Relaxed structures: P-31c Ti3O(0001) on F-43m GaSb(111)B

3 cells of Ti3O(0001) on 4 of GaSb(111)B, with [01-10] along [10-1]; the film is strained by −2.7% and −2.7% in the plane and +1.8% along its normal. The learned potential PET-MAD placed the film on the substrate, for up to three pairs of terminations. DFT then relaxed up to 6 Å on each side of the interface, with the rest of the substrate held and the rest of the film rigid, and the same atoms of each slab alone.

The interface (28 Ga, 18 O, 28 Sb and 54 Ti atoms), relaxed in r2SCAN+rVV10:
128
Lattice="8.6404 0 0 4.3202 7.4828 0 0 0 51.84" pbc="T T F"
Sb 6.478 1.235 6.768
Ga 4.654 0.198 8.668
Ga 8.288 0.194 8.675
Ga 6.475 3.336 8.668
Ga 10.794 3.743 9.215
Sb 2.151 1.15 9.419
Sb 4.403 5.038 9.418
Sb 8.547 5.038 9.417
Sb 6.47 1.244 10.241
Ga 2.161 1.214 12.181
Ga 4.349 5.005 12.184
Ga 8.612 5.005 12.181
Ga 6.483 1.248 12.76
Sb 4.32 2.494 13.196
Sb 8.64 2.494 13.196
Sb 6.48 6.236 13.196
Sb 10.801 6.236 13.196
Ga 4.32 2.494 15.842
Ga 8.64 2.494 15.842
Ga 6.48 6.236 15.842
Ga 10.801 6.236 15.842
Sb 0 0 16.724
Sb 4.32 0 16.724
Sb 2.16 3.741 16.724
Sb 6.48 3.741 16.724
Ga 0 0 19.369
Ga 4.32 0 19.369
Ga 2.16 3.741 19.369
Ga 6.48 3.741 19.369
Sb 2.16 1.247 20.251
Sb 6.48 1.247 20.251
Sb 4.32 4.989 20.251
Sb 8.64 4.989 20.251
Ga 2.16 1.247 22.897
Ga 6.48 1.247 22.897
Ga 4.32 4.989 22.897
Ga 8.64 4.989 22.897
Sb 4.32 2.494 23.779
Sb 8.64 2.494 23.779
Sb 6.48 6.236 23.779
Sb 10.801 6.236 23.779
Ga 4.332 2.498 26.397
Ga 8.585 2.503 26.395
Ga 6.461 6.179 26.394
Ga 10.782 6.224 26.514
Sb 0.053 0.029 27.282
Sb 4.23 0.021 27.269
Sb 2.137 3.65 27.27
Sb 6.46 3.727 27.422
Ga 0.779 0.452 29.835
Ga 3.555 0.492 29.822
Ga 2.205 2.829 29.823
Sb 6.448 0.901 30.097
Sb 4.011 5.131 30.093
Sb 8.973 5.178 30.064
Ga 6.497 3.75 30.176
Ti 3.749 2.161 32.007
Ti 9.318 2.131 32.053
Ti 6.506 7.003 32.052
Ti 10.834 4.534 32.261
Ti 9.343 7.112 32.265
Ti 12.292 7.094 32.253
Ti 6.544 2.214 32.471
Ti 5.186 4.555 32.472
Ti 7.89 4.555 32.461
Ti 2.233 1.288 34.336
Ti 5.071 1.266 34.507
Ti 7.967 1.263 34.519
Ti 9.386 3.701 34.511
Ti 3.632 3.755 34.506
Ti 5.08 6.265 34.517
Ti 7.9 6.277 34.512
Ti 10.835 6.252 34.47
Ti 6.514 3.759 34.696
O 6.51 0.408 35.787
O 3.621 0.451 35.755
O 2.202 2.908 35.754
O 7.982 2.899 35.838
O 3.612 5.43 35.788
O 6.5 5.46 35.836
Ti 3.628 2.089 37.055
Ti 6.536 2.067 37.087
Ti 9.411 2.096 37.072
Ti 5.057 4.622 37.088
Ti 7.937 4.58 37.084
Ti 10.845 4.572 37.068
Ti 6.525 7.102 37.07
Ti 9.381 7.101 37.066
Ti 12.239 7.063 37.088
Ti 7.955 1.25 39.305
Ti 2.183 1.275 39.305
Ti 5.093 1.273 39.303
Ti 3.635 3.744 39.305
Ti 6.503 3.769 39.305
Ti 9.413 3.767 39.303
Ti 7.955 6.238 39.305
Ti 5.093 6.261 39.303
Ti 10.824 6.264 39.305
O 0.758 0.434 40.584
O 6.515 0.436 40.595
O 2.195 2.93 40.595
O 5.078 2.929 40.584
O 6.515 5.424 40.595
O 9.398 5.423 40.584
Ti 3.64 2.11 41.853
Ti 6.506 2.094 41.857
Ti 9.405 2.089 41.852
Ti 5.085 4.583 41.852
Ti 7.961 4.604 41.853
Ti 10.826 4.588 41.857
Ti 6.506 7.082 41.857
Ti 9.405 7.078 41.852
Ti 12.281 7.099 41.853
Ti 5.075 1.221 44.127
Ti 2.238 1.286 44.128
Ti 7.92 1.284 44.129
Ti 9.395 3.715 44.127
Ti 3.599 3.778 44.129
Ti 6.558 3.78 44.128
Ti 5.075 6.21 44.127
Ti 7.92 6.273 44.129
Ti 10.878 6.274 44.128
O 3.636 0.432 45.108
O 6.515 0.435 45.103
O 2.195 2.929 45.103
O 7.956 2.926 45.108
O 3.636 5.421 45.108
O 6.515 5.423 45.103

The slab of F-43m GaSb(111)B alone (28 Ga and 28 Sb atoms), relaxed in r2SCAN+rVV10:
56
Lattice="8.6404 0 0 4.3202 7.4828 0 0 0 38.4" pbc="T T F"
Sb 6.478 1.235 7.01
Ga 4.654 0.198 8.911
Ga 8.288 0.194 8.917
Ga 6.475 3.336 8.91
Ga 10.794 3.743 9.457
Sb 2.151 1.15 9.661
Sb 4.403 5.038 9.661
Sb 8.547 5.038 9.659
Sb 6.47 1.244 10.483
Ga 2.161 1.214 12.423
Ga 4.349 5.005 12.426
Ga 8.612 5.005 12.423
Ga 6.483 1.248 13.002
Sb 4.32 2.494 13.438
Sb 8.64 2.494 13.438
Sb 6.48 6.236 13.438
Sb 10.801 6.236 13.438
Ga 4.32 2.494 16.084
Ga 8.64 2.494 16.084
Ga 6.48 6.236 16.084
Ga 10.801 6.236 16.084
Sb 0 0 16.966
Sb 4.32 0 16.966
Sb 2.16 3.741 16.966
Sb 6.48 3.741 16.966
Ga 0 0 19.611
Ga 4.32 0 19.611
Ga 2.16 3.741 19.611
Ga 6.48 3.741 19.611
Sb 2.16 1.247 20.493
Sb 6.48 1.247 20.493
Sb 4.32 4.989 20.493
Sb 8.64 4.989 20.493
Ga 2.16 1.247 23.139
Ga 6.48 1.247 23.139
Ga 4.32 4.989 23.139
Ga 8.64 4.989 23.139
Sb 4.32 2.494 24.021
Sb 8.64 2.494 24.021
Sb 6.48 6.236 24.021
Sb 10.801 6.236 24.021
Ga 4.34 2.504 26.666
Ga 8.621 2.508 26.665
Ga 6.483 6.211 26.663
Ga 10.804 6.236 26.704
Sb 6.48 3.741 27.527
Sb 0.04 0.023 27.552
Sb 4.288 0.017 27.558
Sb 2.161 3.702 27.558
Ga 6.476 3.741 30.142
Ga 10.798 4.347 30.133
Ga 9.166 7.179 30.133
Ga 12.435 7.182 30.122
Sb 6.49 1.34 31.332
Sb 8.551 4.937 31.34
Sb 4.404 4.954 31.329

The strained slab of P-31c Ti3O(0001) alone (18 O and 54 Ti atoms), relaxed in r2SCAN+rVV10:
72
Lattice="8.6404 0 0 4.3202 7.4828 0 0 0 25.92" pbc="T T F"
Ti 3.614 2.081 6.553
Ti 6.472 2.091 6.56
Ti 9.364 2.06 6.563
Ti 5.044 4.554 6.563
Ti 7.933 4.575 6.553
Ti 10.793 4.585 6.56
Ti 9.364 7.05 6.563
Ti 6.472 7.08 6.559
Ti 12.254 7.069 6.553
Ti 5.056 1.23 8.758
Ti 2.204 1.269 8.759
Ti 7.913 1.266 8.757
Ti 9.376 3.724 8.758
Ti 3.593 3.76 8.758
Ti 6.524 3.764 8.759
Ti 5.056 6.219 8.758
Ti 7.913 6.254 8.757
Ti 10.844 6.258 8.759
O 6.493 0.422 10.048
O 2.173 2.917 10.048
O 6.493 5.411 10.048
O 3.617 0.42 10.05
O 7.937 2.914 10.05
O 3.617 5.409 10.05
Ti 3.599 2.073 11.333
Ti 6.511 2.076 11.333
Ti 9.373 2.098 11.333
Ti 5.053 4.593 11.333
Ti 7.919 4.568 11.333
Ti 10.831 4.571 11.333
Ti 6.511 7.065 11.333
Ti 9.373 7.087 11.333
Ti 12.239 7.062 11.333
Ti 7.937 1.24 13.561
Ti 2.165 1.265 13.562
Ti 5.075 1.263 13.56
Ti 3.617 3.734 13.561
Ti 6.485 3.759 13.562
Ti 9.395 3.757 13.56
Ti 7.937 6.228 13.561
Ti 5.075 6.252 13.56
Ti 10.805 6.254 13.562
O 0.74 0.424 14.841
O 5.06 2.918 14.841
O 9.38 5.413 14.841
O 6.497 0.425 14.851
O 2.177 2.92 14.851
O 6.497 5.414 14.851
Ti 3.622 2.1 16.109
Ti 6.488 2.083 16.114
Ti 9.387 2.079 16.108
Ti 5.067 4.573 16.108
Ti 7.942 4.595 16.109
Ti 10.808 4.578 16.114
Ti 6.488 7.072 16.114
Ti 9.387 7.068 16.108
Ti 12.263 7.089 16.109
Ti 5.056 1.211 18.383
Ti 2.22 1.276 18.384
Ti 7.902 1.274 18.385
Ti 9.377 3.705 18.383
Ti 3.581 3.768 18.385
Ti 6.54 3.77 18.384
Ti 5.056 6.199 18.383
Ti 7.902 6.263 18.385
Ti 10.86 6.264 18.384
O 3.618 0.422 19.365
O 6.497 0.425 19.36
O 2.177 2.919 19.36
O 7.938 2.916 19.365
O 3.618 5.411 19.365
O 6.497 5.413 19.36

The interface (28 Ga, 18 O, 28 Sb and 54 Ti atoms), relaxed in r2SCAN+rVV10:
128
Lattice="8.6404 0 0 4.3202 7.4828 0 0 0 50.4" pbc="T T F"
Ga 8.636 2.682 6.813
Ga 6.646 6.14 6.814
Ga 10.627 6.137 6.812
Sb 4.318 0.326 6.861
Sb 2.438 3.577 6.854
Sb 6.2 3.583 6.856
Sb 12.957 7.48 6.95
Ga 4.323 0.011 9.533
Ga 2.167 3.743 9.528
Ga 6.475 3.743 9.529
Ga 0.002 0.004 9.636
Sb 2.172 1.258 10.483
Sb 6.473 1.259 10.484
Sb 4.321 4.982 10.483
Sb 8.641 4.994 10.453
Ga 2.16 1.247 13.113
Ga 6.48 1.247 13.113
Ga 4.32 4.989 13.113
Ga 8.64 4.989 13.113
Sb 4.32 2.494 13.995
Sb 8.64 2.494 13.995
Sb 6.48 6.236 13.995
Sb 10.801 6.236 13.995
Ga 4.32 2.494 16.64
Ga 8.64 2.494 16.64
Ga 6.48 6.236 16.64
Ga 10.801 6.236 16.64
Sb 0 0 17.522
Sb 4.32 0 17.522
Sb 2.16 3.741 17.522
Sb 6.48 3.741 17.522
Ga 0 0 20.168
Ga 4.32 0 20.168
Ga 2.16 3.741 20.168
Ga 6.48 3.741 20.168
Sb 2.16 1.247 21.05
Sb 6.48 1.247 21.05
Sb 4.32 4.989 21.05
Sb 8.64 4.989 21.05
Ga 2.16 1.247 23.695
Ga 6.48 1.247 23.695
Ga 4.32 4.989 23.695
Ga 8.64 4.989 23.695
Sb 8.649 2.498 24.482
Sb 4.311 2.499 24.562
Sb 6.472 6.241 24.622
Sb 10.805 6.239 24.626
Ga 8.386 2.742 27.043
Ga 4.171 2.446 27.214
Ga 10.857 6.301 27.289
Ga 6.279 6.492 27.296
Sb 8.519 0.395 28.329
Sb 4.303 0.028 28.354
Sb 10.784 3.815 28.467
Sb 5.373 4.33 28.623
Ga 8.03 4.136 28.929
Ti 10.907 6.483 30.379
Ti 2.3 1.521 30.687
Ti 5.112 1.528 30.806
Ti 5.143 6.492 30.786
Ti 8.049 1.552 30.871
Ti 3.703 3.999 30.902
Ti 8.025 6.424 30.882
Ti 6.629 3.909 31.028
Ti 9.498 3.982 31.003
Ti 0.873 0.702 33.013
Ti 3.688 0.659 33.032
Ti 6.557 0.666 32.966
Ti 3.67 5.681 32.983
Ti 9.529 5.694 33.029
Ti 2.278 3.14 33.11
Ti 5.145 3.163 33.117
Ti 6.546 5.661 33.078
Ti 8.03 3.154 33.174
O 10.92 4.832 34.337
O 5.105 4.852 34.34
O 6.582 7.315 34.331
O 9.457 7.332 34.314
O 6.571 2.295 34.354
O 9.475 2.314 34.364
Ti 2.245 1.478 35.63
Ti 5.143 1.484 35.624
Ti 8.015 1.503 35.625
Ti 3.694 4.02 35.633
Ti 6.543 3.977 35.625
Ti 9.485 3.99 35.626
Ti 5.151 6.486 35.621
Ti 8.021 6.493 35.611
Ti 10.88 6.482 35.61
Ti 0.812 0.682 37.853
Ti 3.722 0.68 37.851
Ti 6.584 0.657 37.852
Ti 2.264 3.151 37.852
Ti 5.133 3.177 37.853
Ti 8.042 3.175 37.851
Ti 6.584 5.646 37.852
Ti 3.722 5.669 37.851
Ti 9.453 5.671 37.853
O 3.707 2.336 39.132
O 9.465 2.337 39.142
O 5.144 4.831 39.142
O 8.027 4.83 39.132
O 9.465 7.326 39.142
O 12.348 7.324 39.132
Ti 2.27 1.518 40.4
Ti 5.135 1.501 40.405
Ti 8.034 1.496 40.399
Ti 3.714 3.991 40.399
Ti 6.59 4.012 40.4
Ti 9.456 3.995 40.405
Ti 5.135 6.489 40.405
Ti 8.034 6.485 40.399
Ti 10.91 6.506 40.4
Ti 3.704 0.628 42.674
Ti 0.867 0.693 42.675
Ti 6.549 0.691 42.677
Ti 8.024 3.123 42.674
Ti 2.229 3.186 42.677
Ti 5.187 3.188 42.675
Ti 3.704 5.617 42.674
Ti 6.549 5.68 42.677
Ti 9.507 5.682 42.675
O 6.585 2.334 43.656
O 9.465 2.337 43.651
O 5.145 4.831 43.651
O 10.905 4.828 43.656
O 6.585 7.322 43.656
O 9.465 7.325 43.651

The slab of F-43m GaSb(111)B alone (28 Ga and 28 Sb atoms), relaxed in r2SCAN+rVV10:
56
Lattice="8.6404 0 0 4.3202 7.4828 0 0 0 35.84" pbc="T T F"
Sb 4.318 0.326 6.633
Ga 8.636 2.682 6.584
Sb 2.438 3.577 6.625
Sb 6.2 3.583 6.628
Ga 6.646 6.14 6.585
Ga 10.627 6.137 6.584
Sb 12.957 7.48 6.721
Ga 4.323 0.011 9.304
Ga 2.167 3.743 9.3
Ga 6.475 3.743 9.3
Ga 0.002 0.004 9.407
Sb 8.641 4.994 10.224
Sb 2.172 1.258 10.255
Sb 6.473 1.259 10.255
Sb 4.321 4.982 10.254
Ga 2.16 1.247 12.884
Ga 6.48 1.247 12.884
Ga 4.32 4.989 12.884
Ga 8.64 4.989 12.884
Sb 4.32 2.494 13.766
Sb 8.64 2.494 13.766
Sb 6.48 6.236 13.766
Sb 10.801 6.236 13.766
Ga 4.32 2.494 16.411
Ga 8.64 2.494 16.411
Ga 6.48 6.236 16.411
Ga 10.801 6.236 16.411
Sb 0 0 17.293
Sb 4.32 0 17.293
Sb 2.16 3.741 17.293
Sb 6.48 3.741 17.293
Ga 0 0 19.939
Ga 4.32 0 19.939
Ga 2.16 3.741 19.939
Ga 6.48 3.741 19.939
Sb 2.16 1.247 20.821
Sb 6.48 1.247 20.821
Sb 4.32 4.989 20.821
Sb 8.64 4.989 20.821
Ga 2.16 1.247 23.466
Ga 6.48 1.247 23.466
Ga 4.32 4.989 23.466
Ga 8.64 4.989 23.466
Sb 8.64 2.495 24.104
Sb 4.324 2.503 24.42
Sb 6.48 6.236 24.413
Sb 10.81 6.235 24.42
Ga 8.62 2.478 26.622
Ga 4.323 2.328 27.13
Ga 6.643 6.33 27.118
Ga 10.662 6.317 27.129
Sb 8.652 0.087 27.843
Sb 6.562 3.707 27.836
Sb 10.719 3.692 27.796
Sb 4.333 0.004 28.338
Ga 8.651 2.504 29.28

The interface (28 Ga, 18 O, 28 Sb and 54 Ti atoms), relaxed in r2SCAN+rVV10:
128
Lattice="8.6404 0 0 4.3202 7.4828 0 0 0 50.4" pbc="T T F"
Ga 8.636 2.682 6.733
Ga 6.646 6.14 6.734
Ga 10.627 6.137 6.732
Sb 4.318 0.326 6.781
Sb 2.438 3.577 6.774
Sb 6.2 3.583 6.777
Sb 12.957 7.48 6.87
Ga 2.167 3.743 9.448
Ga 6.475 3.743 9.449
Ga 4.323 0.011 9.453
Ga 0.002 0.004 9.556
Sb 2.172 1.258 10.403
Sb 6.473 1.259 10.404
Sb 4.321 4.982 10.403
Sb 8.641 4.994 10.373
Ga 2.16 1.247 13.033
Ga 6.48 1.247 13.033
Ga 4.32 4.989 13.033
Ga 8.64 4.989 13.033
Sb 4.32 2.494 13.915
Sb 8.64 2.494 13.915
Sb 6.48 6.236 13.915
Sb 10.801 6.236 13.915
Ga 4.32 2.494 16.56
Ga 8.64 2.494 16.56
Ga 6.48 6.236 16.56
Ga 10.801 6.236 16.56
Sb 0 0 17.442
Sb 4.32 0 17.442
Sb 2.16 3.741 17.442
Sb 6.48 3.741 17.442
Ga 0 0 20.088
Ga 4.32 0 20.088
Ga 2.16 3.741 20.088
Ga 6.48 3.741 20.088
Sb 2.16 1.247 20.97
Sb 6.48 1.247 20.97
Sb 4.32 4.989 20.97
Sb 8.64 4.989 20.97
Ga 2.16 1.247 23.615
Ga 6.48 1.247 23.615
Ga 4.32 4.989 23.615
Ga 8.64 4.989 23.615
Sb 4.303 2.51 24.467
Sb 8.655 2.491 24.49
Sb 6.487 6.203 24.523
Sb 10.793 6.258 24.536
Ga 8.762 2.382 27.136
Ga 3.898 2.813 27.054
Ga 10.644 6.862 27.143
Ga 6.626 5.782 27.167
Sb 3.93 0.322 28.085
Sb 6.381 3.137 28.118
Sb 4.644 7.352 28.129
Sb 9.521 4.677 28.379
Ga 3.547 4.751 28.566
O 2.232 2.474 29.849
O 6.531 0.16 29.851
O 6.529 5.276 29.899
Ti 3.663 1.788 30.841
Ti 6.545 1.781 30.832
Ti 9.423 1.778 30.836
Ti 7.929 4.299 30.841
Ti 12.24 6.746 30.846
Ti 9.456 6.772 30.822
Ti 10.876 4.181 30.884
Ti 5.153 4.294 30.87
Ti 6.519 6.799 30.93
Ti 5.093 0.946 33.068
Ti 2.219 0.977 33.097
Ti 7.997 0.955 33.062
Ti 3.685 3.45 33.087
Ti 6.539 3.425 33.081
Ti 9.394 3.446 33.076
Ti 10.848 5.923 33.081
Ti 5.083 5.954 33.092
Ti 7.989 5.956 33.077
O 0.775 0.126 34.367
O 3.657 0.123 34.363
O 5.103 2.609 34.366
O 7.974 2.61 34.36
O 3.654 5.107 34.365
O 9.412 5.104 34.363
Ti 3.667 1.772 35.645
Ti 6.536 1.796 35.647
Ti 9.399 1.775 35.65
Ti 5.079 4.269 35.65
Ti 7.987 4.266 35.645
Ti 10.857 4.291 35.647
Ti 6.536 6.785 35.647
Ti 9.399 6.764 35.65
Ti 12.307 6.761 35.645
Ti 5.094 0.934 37.889
Ti 2.232 0.957 37.888
Ti 7.963 0.959 37.89
Ti 9.415 3.428 37.889
Ti 3.643 3.454 37.89
Ti 6.552 3.451 37.888
Ti 5.094 5.923 37.889
Ti 7.963 5.948 37.89
Ti 10.873 5.946 37.888
O 3.654 0.12 39.179
O 6.537 0.118 39.167
O 2.217 2.612 39.167
O 7.974 2.614 39.179
O 3.654 5.108 39.179
O 6.537 5.107 39.167
Ti 3.647 1.776 40.437
Ti 6.545 1.776 40.434
Ti 9.417 1.795 40.434
Ti 5.096 4.289 40.434
Ti 7.968 4.271 40.437
Ti 10.865 4.271 40.434
Ti 6.545 6.765 40.434
Ti 9.417 6.783 40.434
Ti 12.288 6.765 40.437
Ti 2.251 0.932 42.668
Ti 5.064 0.93 42.665
Ti 7.98 0.989 42.668
Ti 6.572 3.426 42.668
Ti 9.384 3.425 42.665
Ti 3.66 3.483 42.668
Ti 5.064 5.919 42.665
Ti 10.892 5.92 42.668
Ti 7.98 5.977 42.668
O 3.658 0.12 43.697
O 7.978 2.614 43.697
O 3.658 5.108 43.697

The strained slab of P-31c Ti3O(0001) alone (18 O and 54 Ti atoms), relaxed in r2SCAN+rVV10:
72
Lattice="8.6404 0 0 4.3202 7.4828 0 0 0 26.88" pbc="T T F"
O 6.539 0.124 6.521
O 2.219 2.618 6.521
O 6.54 5.112 6.521
Ti 3.634 1.798 7.53
Ti 6.532 1.758 7.532
Ti 9.447 1.798 7.535
Ti 5.127 4.293 7.534
Ti 7.954 4.293 7.53
Ti 10.852 4.252 7.531
Ti 6.532 6.747 7.532
Ti 9.447 6.787 7.535
Ti 12.274 6.787 7.53
Ti 2.215 0.942 9.753
Ti 5.084 0.957 9.753
Ti 7.992 0.96 9.75
Ti 6.535 3.436 9.753
Ti 3.672 3.455 9.75
Ti 9.404 3.451 9.753
Ti 5.084 5.945 9.753
Ti 7.992 5.949 9.75
Ti 10.855 5.93 9.753
O 0.777 0.122 11.04
O 3.655 0.119 11.037
O 5.098 2.616 11.04
O 7.976 2.613 11.037
O 3.655 5.108 11.037
O 9.418 5.111 11.04
Ti 3.668 1.773 12.317
Ti 6.538 1.798 12.319
Ti 9.401 1.776 12.322
Ti 5.081 4.271 12.322
Ti 7.988 4.268 12.317
Ti 10.858 4.292 12.319
Ti 6.538 6.786 12.319
Ti 9.401 6.765 12.322
Ti 12.309 6.762 12.317
Ti 5.096 0.935 14.562
Ti 2.233 0.958 14.56
Ti 7.964 0.961 14.562
Ti 9.416 3.429 14.562
Ti 3.644 3.455 14.562
Ti 6.554 3.453 14.56
Ti 5.096 5.924 14.562
Ti 7.964 5.949 14.562
Ti 10.874 5.947 14.56
O 6.539 0.119 15.839
O 2.218 2.614 15.839
O 6.539 5.108 15.839
O 3.656 0.121 15.851
O 7.976 2.615 15.851
O 3.656 5.11 15.851
Ti 3.649 1.778 17.109
Ti 6.546 1.778 17.106
Ti 9.418 1.796 17.105
Ti 5.098 4.29 17.105
Ti 7.969 4.272 17.109
Ti 10.867 4.272 17.106
Ti 6.546 6.766 17.106
Ti 9.418 6.784 17.105
Ti 12.289 6.766 17.109
Ti 2.253 0.933 19.34
Ti 5.065 0.932 19.337
Ti 7.981 0.99 19.34
Ti 6.573 3.427 19.34
Ti 9.385 3.426 19.337
Ti 3.661 3.484 19.34
Ti 5.065 5.92 19.337
Ti 10.893 5.922 19.34
Ti 7.981 5.978 19.34
O 3.66 0.121 20.369
O 7.98 2.615 20.369
O 3.66 5.11 20.369
